Relaxed structures from a DFT study of Ni on Ge's site at the 30° Shockley partial in Ge (Fd-3m)

They can include metastable forms and reference structures, such as a clean host or a free molecule. Learned potentials proposed many of the starting structures, and made any amorphous part.

The defect in the dipole's cell (Ge575Ni), relaxed in r2SCAN:
576
Lattice="21.4749 -19.7064 0.976 20.3655 19.7064 -0.8394 0 0 16.0607" pbc="T T T"
Ge 12.511 9.428 -0.33
Ge 28.774 10.247 -0.29
Ge 17.225 6.145 -0.16
Ge 26.5 6.951 -0.2
Ge 26.475 9.404 -0.205
Ge 14.851 10.237 -0.212
Ge 14.874 12.708 -0.189
Ge 21.949 2.858 -0.05
Ge 17.282 3.686 -0.09
Ge 24.254 3.678 -0.084
Ge 24.193 6.133 -0.139
Ge 19.548 6.958 -0.134
Ge 19.525 9.417 -0.15
Ge 21.846 10.233 -0.149
Ge 21.851 12.692 -0.118
Ge 17.214 13.518 -0.125
Ge 24.167 13.511 -0.148
Ge 24.203 15.969 -0.08
Ge 17.275 15.981 -0.047
Ge 19.614 16.808 -0.025
Ge 19.757 -0.417 0.092
Ge 15.201 0.405 0.078
Ge 22.059 0.402 0.069
Ge 19.894 -2.873 0.199
Ge 12.936 -0.429 0.156
Ge 12.971 -2.902 0.289
Ge 26.882 -2.875 0.282
Ge 29.332 -6.946 0.442
Ge 10.748 -6.304 0.457
Ge 10.741 -3.896 0.458
Ge 31.661 -3.598 0.486
Ge 8.411 -7.026 0.578
Ge 31.663 -6.092 0.553
Ge 6.14 -2.896 0.699
Ge 34.026 -2.846 0.893
Ge 6.2 -0.41 0.875
Ge 3.943 0.429 0.972
Ge 41.276 -0.425 1.1
Ge 38.985 0.416 1.156
Ge 4.228 2.888 1.2
Ge 34.239 -0.393 1.333
Ge 6.598 3.688 1.282
Ge 6.645 6.156 1.372
Ge 34.55 3.759 1.481
Ge 34.58 6.198 1.528
Ge 8.995 6.941 1.586
Ge 29.96 6.99 1.65
Ge 32.247 2.978 1.686
Ge 29.945 9.434 1.682
Ge 11.346 10.268 1.653
Ge 9.598 -0.654 1.796
Ge 11.434 2.811 1.757
Ge 27.732 3.643 1.809
Ge 13.755 3.672 1.837
Ge 13.711 6.14 1.752
Ge 27.678 6.113 1.778
Ge 16.041 6.959 1.831
Ge 16.027 9.423 1.809
Ge 25.315 10.223 1.811
Ge 25.313 12.675 1.839
Ge 18.461 2.862 1.942
Ge 25.425 2.855 1.925
Ge 20.775 3.679 1.944
Ge 20.715 6.136 1.883
Ge 23.029 6.952 1.868
Ge 23.002 9.407 1.855
Ge 18.357 10.237 1.855
Ge 18.372 12.7 1.885
Ge 20.698 13.517 1.9
Ge 30.048 -0.415 1.985
Ge 20.75 15.977 1.974
Ge 23.072 16.807 1.952
Ge 16.291 -0.419 2.139
Ge 23.245 -0.424 2.078
Ge 11.749 0.382 2.137
Ge 18.592 0.407 2.097
Ge 25.536 0.402 2.052
Ge 18.753 -16.82 2.184
Ge 21.078 -15.988 2.165
Ge 21.134 -13.529 2.244
Ge 21.07 -3.693 2.218
Ge 16.424 -2.877 2.231
Ge 23.383 -2.877 2.226
Ge 16.521 -12.692 2.299
Ge 23.461 -12.71 2.264
Ge 16.524 -10.241 2.329
Ge 23.479 -10.248 2.299
Ge 18.835 -9.422 2.292
Ge 18.813 -6.967 2.282
Ge 25.799 -6.97 2.333
Ge 14.174 -6.169 2.346
Ge 21.126 -6.149 2.274
Ge 14.131 -3.713 2.294
Ge 28.089 -3.681 2.334
Ge 32.203 0.622 2.337
Ge 11.896 -9.47 2.447
Ge 25.808 -9.433 2.351
Ge 28.127 -6.146 2.42
Ge 9.581 -3.012 2.433
Ge 30.414 -2.826 2.431
Ge 30.491 -10.278 2.52
Ge 11.882 -7.028 2.475
Ge 32.841 -6.953 2.59
Ge 7.255 -6.219 2.605
Ge 7.276 -3.779 2.651
Ge 35.189 -6.166 2.788
Ge 7.574 0.375 2.801
Ge 35.238 -3.699 2.874
Ge 37.604 -2.898 2.947
Ge 2.825 -0.426 2.97
Ge 0.539 0.417 3.028
Ge 37.88 -0.438 3.162
Ge 35.619 0.398 3.254
Ge 7.798 2.824 3.272
Ge 35.692 2.882 3.435
Ge 10.174 6.081 3.63
Ge 33.428 7.007 3.556
Ge 10.17 3.584 3.689
Ge 31.097 3.872 3.663
Ge 31.092 6.281 3.674
Ge 12.509 6.939 3.734
Ge 12.513 9.424 3.691
Ge 28.791 10.231 3.72
Ge 28.868 2.874 3.842
Ge 26.514 6.947 3.798
Ge 26.484 9.404 3.799
Ge 14.85 10.239 3.806
Ge 14.871 12.711 3.835
Ge 14.951 2.857 3.891
Ge 17.275 3.679 3.929
Ge 24.259 3.68 3.93
Ge 17.219 6.14 3.857
Ge 24.203 6.135 3.871
Ge 19.543 6.955 3.883
Ge 19.524 9.416 3.865
Ge 21.845 10.234 3.866
Ge 21.857 12.694 3.895
Ge 17.211 13.518 3.898
Ge 24.176 13.514 3.864
Ge 24.223 15.974 3.93
Ge 28.904 0.404 3.99
Ge 21.955 2.859 3.961
Ge 17.266 15.98 3.981
Ge 19.603 16.807 3.998
Ge 19.792 -0.416 4.099
Ge 26.638 -0.42 4.1
Ge 15.081 0.403 4.13
Ge 22.087 0.404 4.079
Ge 22.213 -16.817 4.166
Ge 17.627 -15.981 4.216
Ge 24.554 -15.987 4.192
Ge 17.597 -3.696 4.239
Ge 19.9 -2.871 4.214
Ge 12.771 -0.454 4.236
Ge 17.668 -13.524 4.288
Ge 24.617 -13.526 4.275
Ge 19.983 -12.703 4.262
Ge 26.957 -12.715 4.345
Ge 19.993 -10.244 4.296
Ge 15.367 -9.424 4.346
Ge 22.313 -9.427 4.303
Ge 15.347 -6.973 4.342
Ge 22.294 -6.969 4.292
Ge 17.652 -6.15 4.291
Ge 24.616 -6.156 4.324
Ge 24.563 -3.698 4.259
Ge 12.974 -2.904 4.311
Ge 26.878 -2.868 4.302
Ge 13.068 -10.268 4.425
Ge 26.984 -10.245 4.373
Ge 29.323 -9.432 4.499
Ge 29.333 -6.948 4.453
Ge 10.702 -6.177 4.48
Ge 10.685 -3.712 4.49
Ge 31.683 -3.605 4.501
Ge 8.408 -7.026 4.592
Ge 31.672 -6.097 4.557
Ge 6.183 -2.927 4.705
Ge 6.394 -0.458 4.822
Ge 34.073 -2.86 4.879
Ge 4.09 0.407 4.938
Ge 32.298 0.631 4.907
Ge 34.44 -0.422 5.238
Ge 41.225 -0.426 5.161
Ge 38.941 0.416 5.229
Ge 4.25 2.876 5.204
Ge 6.613 3.679 5.278
Ge 6.654 6.15 5.377
Ge 34.582 3.775 5.461
Ge 34.591 6.212 5.538
Ge 32.288 2.986 5.575
Ge 9 6.941 5.596
Ge 29.954 7.019 5.718
Ge 29.944 9.454 5.725
Ge 11.342 10.276 5.669
Ge 11.402 2.794 5.788
Ge 27.707 3.704 5.845
Ge 13.698 6.13 5.776
Ge 27.663 6.156 5.811
Ge 16.033 6.951 5.849
Ge 16.025 9.417 5.825
Ge 25.316 10.218 5.82
Ge 30.261 -0.37 5.919
Ge 25.417 2.864 5.948
Ge 13.736 3.655 5.86
Ge 20.72 6.136 5.896
Ge 23.033 6.951 5.881
Ge 23.004 9.406 5.868
Ge 18.356 10.232 5.871
Ge 18.376 12.694 5.9
Ge 25.309 12.669 5.856
Ge 20.703 13.516 5.913
Ge 18.469 2.863 5.956
Ge 20.781 3.68 5.959
Ge 20.758 15.976 5.984
Ge 23.083 16.807 5.961
Ge 16.333 -0.419 6.111
Ge 23.226 -0.42 6.12
Ge 18.626 0.409 6.091
Ge 25.512 0.41 6.099
Ge 18.75 -16.816 6.208
Ge 21.075 -15.983 6.189
Ge 21.071 -3.691 6.237
Ge 16.432 -2.876 6.239
Ge 23.383 -2.874 6.246
Ge 21.132 -13.524 6.263
Ge 16.53 -12.683 6.309
Ge 23.459 -12.701 6.283
Ge 16.528 -10.233 6.344
Ge 23.482 -10.239 6.315
Ge 18.839 -9.417 6.31
Ge 18.815 -6.963 6.303
Ge 25.809 -6.957 6.347
Ge 21.127 -6.147 6.293
Ge 14.139 -3.712 6.316
Ge 28.105 -3.658 6.348
Ge 11.575 0.357 6.261
Ge 11.899 -9.464 6.437
Ge 25.813 -9.423 6.368
Ge 11.889 -7.027 6.44
Ge 14.182 -6.167 6.355
Ge 28.14 -6.13 6.43
Ge 30.439 -2.799 6.422
Ge 30.491 -10.278 6.535
Ge 32.833 -6.944 6.611
Ge 7.249 -6.227 6.626
Ge 9.549 -3.001 6.581
Ge 7.253 -3.789 6.7
Ge 35.18 -6.159 6.811
Ge 35.221 -3.69 6.906
Ge 2.89 -0.425 6.933
Ge 7.389 0.413 6.926
Ge 37.582 -2.887 6.971
Ge 0.602 0.417 7.005
Ge 37.75 -0.417 7.221
Ge 9.527 -0.647 7.257
Ge 35.455 0.45 7.325
Ge 7.761 2.847 7.307
Ge 35.654 2.918 7.457
Ge 10.164 6.089 7.65
Ge 33.434 7.015 7.569
Ge 10.152 3.593 7.712
Ge 31.156 3.715 7.657
Ge 31.138 6.172 7.677
Ge 12.507 9.436 7.709
Ge 28.775 10.251 7.741
Ge 28.87 2.897 7.845
Ge 12.501 6.947 7.753
Ge 26.497 6.968 7.824
Ge 26.474 9.416 7.82
Ge 14.85 10.238 7.821
Ge 14.873 12.709 7.846
Ge 29.068 0.451 7.932
Ge 14.967 2.856 7.902
Ge 17.283 3.686 7.942
Ge 17.226 6.145 7.871
Ge 24.195 6.137 7.892
Ge 19.549 6.957 7.898
Ge 19.526 9.417 7.881
Ge 21.847 10.232 7.882
Ge 21.852 12.691 7.913
Ge 17.213 13.519 7.908
Ge 24.169 13.507 7.882
Ge 21.952 2.859 7.982
Ge 24.254 3.682 7.952
Ge 17.274 15.981 7.986
Ge 24.204 15.967 7.951
Ge 19.615 16.808 8.007
Ge 19.77 -0.415 8.136
Ge 26.769 -0.404 8.073
Ge 15.201 0.406 8.112
Ge 22.077 0.405 8.121
Ge 22.231 -16.817 8.174
Ge 17.612 -15.981 8.236
Ge 24.57 -15.988 8.197
Ge 19.901 -2.87 8.234
Ge 12.936 -0.429 8.188
Ge 17.663 -13.521 8.305
Ge 24.624 -13.526 8.284
Ge 19.981 -12.701 8.28
Ge 19.998 -10.241 8.313
Ge 22.317 -9.421 8.32
Ge 22.305 -6.961 8.307
Ge 17.646 -6.146 8.309
Ge 24.628 -6.144 8.339
Ge 17.595 -3.689 8.257
Ge 24.58 -3.683 8.273
Ge 12.972 -2.901 8.32
Ge 26.902 -2.857 8.321
Ge 26.964 -12.719 8.355
Ge 13.055 -10.244 8.441
Ge 26.987 -10.246 8.386
Ge 15.365 -9.425 8.363
Ge 15.339 -6.974 8.36
Ge 29.323 -9.426 8.513
Ge 29.328 -6.94 8.472
Ge 10.749 -6.302 8.487
Ge 10.741 -3.895 8.489
Ge 31.659 -3.575 8.527
Ge 8.412 -7.024 8.609
Ge 31.659 -6.074 8.577
Ge 6.14 -2.898 8.729
Ge 34.038 -2.831 8.907
Ge 6.199 -0.411 8.906
Ge 3.942 0.429 9.005
Ge 41.282 -0.425 9.141
Ge 38.992 0.416 9.202
Ge 4.229 2.888 9.232
Ge 34.275 -0.381 9.328
Ge 6.599 3.69 9.314
Ge 6.646 6.159 9.403
Ge 34.562 3.776 9.506
Ge 34.59 6.213 9.557
Ge 8.995 6.947 9.617
Ge 32.255 3.02 9.708
Ge 29.966 7.01 9.691
Ge 29.948 9.449 9.718
Ge 11.337 10.294 9.689
Ge 9.597 -0.654 9.825
Ge 11.434 2.811 9.787
Ge 13.711 6.141 9.783
Ge 27.671 6.167 9.817
Ge 16.027 9.425 9.841
Ge 25.317 10.222 9.844
Ge 13.754 3.673 9.868
Ge 27.715 3.72 9.854
Ge 20.717 6.136 9.915
Ge 16.041 6.96 9.862
Ge 23.031 6.952 9.902
Ge 23.005 9.407 9.886
Ge 18.357 10.237 9.886
Ge 18.371 12.7 9.918
Ge 25.314 12.673 9.871
Ge 20.698 13.517 9.931
Ge 30.084 -0.348 10.032
Ge 18.464 2.863 9.974
Ge 25.434 2.865 9.961
Ge 20.778 3.679 9.978
Ge 20.748 15.977 10.006
Ge 23.072 16.804 9.984
Ge 23.308 -0.41 10.125
Ge 18.594 0.408 10.132
Ge 25.632 0.415 10.104
Ge 18.76 -16.818 10.214
Ge 21.083 -15.986 10.197
Ge 16.292 -0.418 10.171
Ge 11.747 0.383 10.168
Ge 21.137 -13.526 10.276
Ge 16.53 -12.682 10.329
Ge 23.464 -12.705 10.295
Ge 23.484 -10.242 10.33
Ge 18.843 -9.413 10.323
Ge 18.823 -6.958 10.314
Ge 21.138 -6.139 10.307
Ge 14.132 -3.709 10.325
Ge 21.087 -3.682 10.252
Ge 16.426 -2.875 10.261
Ge 23.405 -2.865 10.265
Ge 32.256 0.659 10.281
Ge 16.531 -10.232 10.36
Ge 25.813 -9.424 10.382
Ge 25.808 -6.958 10.365
Ge 14.176 -6.164 10.377
Ge 28.104 -3.659 10.377
Ge 11.9 -9.46 10.481
Ge 11.885 -7.021 10.507
Ge 28.135 -6.128 10.453
Ge 9.581 -3.012 10.463
Ge 30.416 -2.772 10.466
Ge 30.49 -10.27 10.552
Ge 32.825 -6.913 10.634
Ge 7.256 -6.22 10.637
Ge 7.276 -3.78 10.683
Ge 35.182 -6.157 10.819
Ge 7.574 0.375 10.831
Ge 35.224 -3.691 10.905
Ge 37.595 -2.895 10.978
Ge 2.826 -0.428 11.004
Ge 0.54 0.416 11.066
Ge 37.866 -0.438 11.204
Ge 35.593 0.394 11.296
Ge 7.798 2.824 11.303
Ge 35.688 2.876 11.458
Ge 33.437 7.015 11.587
Ge 10.17 3.585 11.72
Ge 31.11 3.886 11.704
Ge 10.174 6.084 11.659
Ge 31.108 6.291 11.71
Ge 12.51 9.433 11.718
Ge 28.873 2.924 11.85
Ge 12.508 6.944 11.762
Ge 26.513 6.956 11.847
Ge 26.482 9.409 11.841
Ge 14.848 10.245 11.836
Ge 28.792 10.232 11.757
Ge 14.951 2.856 11.919
Ge 17.219 6.14 11.887
Ge 24.205 6.134 11.905
Ge 19.543 6.955 11.913
Ge 19.525 9.416 11.895
Ge 21.846 10.233 11.897
Ge 14.865 12.719 11.865
Ge 21.858 12.693 11.925
Ge 17.207 13.52 11.929
Ge 24.178 13.512 11.896
Ge 21.961 2.861 11.995
Ge 17.275 3.679 11.959
Ge 24.266 3.679 11.967
Ge 17.258 15.983 12.012
Ge 24.223 15.972 11.961
Ge 19.597 16.807 12.029
Ge 19.806 -0.413 12.127
Ge 22.108 0.406 12.108
Ge 29.106 0.493 12.136
Ge 22.215 -16.817 12.198
Ge 17.626 -15.984 12.243
Ge 24.555 -15.985 12.224
Ge 19.905 -2.869 12.244
Ge 26.792 -0.384 12.177
Ge 15.077 0.402 12.158
Ge 17.669 -13.526 12.318
Ge 24.619 -13.523 12.306
Ge 19.985 -12.7 12.293
Ge 19.998 -10.239 12.328
Ge 22.319 -9.418 12.334
Ge 22.307 -6.957 12.324
Ge 17.656 -6.147 12.321
Ge 17.6 -3.693 12.268
Ge 24.597 -3.674 12.297
Ge 12.973 -2.903 12.341
Ge 12.768 -0.454 12.266
Ge 26.958 -12.709 12.376
Ge 26.987 -10.237 12.404
Ge 15.372 -9.42 12.378
Ge 15.35 -6.97 12.372
Ge 24.632 -6.136 12.358
Ge 26.924 -2.839 12.363
Ge 13.074 -10.261 12.457
Ge 29.324 -9.42 12.531
Ge 29.336 -6.932 12.49
Ge 10.702 -6.176 12.512
Ge 10.684 -3.711 12.521
Ge 8.408 -7.025 12.627
Ge 31.652 -6.032 12.607
Ge 31.639 -3.502 12.593
Ge 6.183 -2.927 12.736
Ge 32.118 0.504 12.819
Ge 34.062 -2.849 12.914
Ge 6.396 -0.459 12.853
Ge 4.093 0.407 12.969
Ge 41.216 -0.426 13.195
Ge 4.251 2.877 13.235
Ge 34.356 -0.411 13.262
Ge 38.925 0.415 13.268
Ge 6.613 3.68 13.308
Ge 6.655 6.152 13.407
Ge 34.549 3.731 13.481
Ge 32.261 2.873 13.589
Ge 34.576 6.179 13.567
Ge 9 6.942 13.626
Ge 11.34 10.281 13.696
Ge 11.403 2.794 13.817
Ge 13.7 6.128 13.801
Ge 29.959 7.005 13.756
Ge 29.946 9.445 13.759
Ge 13.737 3.654 13.887
Ge 27.727 3.681 13.889
Ge 20.719 6.136 13.926
Ge 27.67 6.139 13.852
Ge 16.033 6.951 13.877
Ge 23.033 6.951 13.911
Ge 16.024 9.418 13.853
Ge 23.003 9.406 13.899
Ge 18.356 10.232 13.899
Ge 25.315 10.218 13.859
Ge 18.375 12.695 13.928
Ge 25.308 12.669 13.891
Ge 20.703 13.515 13.942
Ni 30.277 -0.319 13.952
Ge 18.468 2.863 13.985
Ge 25.429 2.857 13.982
Ge 20.78 3.68 13.988
Ge 20.756 15.976 14.013
Ge 23.082 16.807 13.99
Ge 16.33 -0.42 14.135
Ge 23.249 -0.42 14.144
Ge 18.622 0.409 14.11
Ge 25.548 0.401 14.134
Ge 18.744 -16.817 14.24
Ge 21.071 -15.982 14.22
Ge 21.133 -13.522 14.294
Ge 16.518 -12.701 14.339
Ge 23.461 -12.696 14.313
Ge 23.488 -10.231 14.346
Ge 18.834 -9.424 14.34
Ge 18.812 -6.967 14.332
Ge 21.126 -6.149 14.323
Ge 14.137 -3.714 14.345
Ge 21.072 -3.691 14.265
Ge 16.43 -2.877 14.267
Ge 23.386 -2.874 14.275
Ge 11.575 0.357 14.291
Ge 16.522 -10.246 14.374
Ge 25.821 -9.409 14.399
Ge 25.826 -6.937 14.381
Ge 14.18 -6.169 14.385
Ge 28.186 -3.606 14.397
Ge 11.898 -9.468 14.469
Ge 11.888 -7.029 14.471
Ge 28.161 -6.094 14.469
Ge 30.491 -10.276 14.564
Ge 32.826 -6.933 14.636
Ge 9.548 -3 14.612
Ge 30.478 -2.545 14.557
Ge 7.248 -6.226 14.659
Ge 7.253 -3.789 14.731
Ge 35.173 -6.153 14.844
Ge 35.211 -3.682 14.94
Ge 37.572 -2.888 15.004
Ge 2.892 -0.425 14.961
Ge 0.603 0.417 15.033
Ge 7.391 0.413 14.956
Ge 37.706 -0.416 15.249
Ge 9.528 -0.647 15.289
Ge 7.762 2.847 15.337
Ge 35.386 0.445 15.358
Ge 35.636 2.907 15.488
Ge 33.423 6.989 15.597
Ge 10.152 3.592 15.742
Ge 31.145 3.645 15.674
Ge 10.165 6.087 15.679
Ge 31.134 6.122 15.706
Ge 29.086 0.242 15.843
Ge 12.503 6.942 15.778
Ge 28.887 2.753 15.851
Ge 14.966 2.855 15.931
Ge 26.747 -0.424 16.141
Ge 22.228 -16.817 16.205
Ge 24.568 -15.988 16.227
Ge 17.598 -15.988 16.266
Ge 17.656 -13.529 16.335
Ge 24.623 -13.527 16.313
Ge 19.974 -12.707 16.31
Ge 19.992 -10.248 16.342
Ge 22.312 -9.428 16.35
Ge 22.297 -6.971 16.337
Ge 17.64 -6.152 16.338
Ge 17.589 -3.694 16.285
Ge 24.567 -3.701 16.301
Ge 26.964 -12.721 16.384
Ge 26.987 -10.248 16.416
Ge 15.358 -9.437 16.392
Ge 15.334 -6.983 16.389
Ge 24.618 -6.156 16.369
Ge 13.048 -10.263 16.47
Ge 29.323 -9.431 16.544
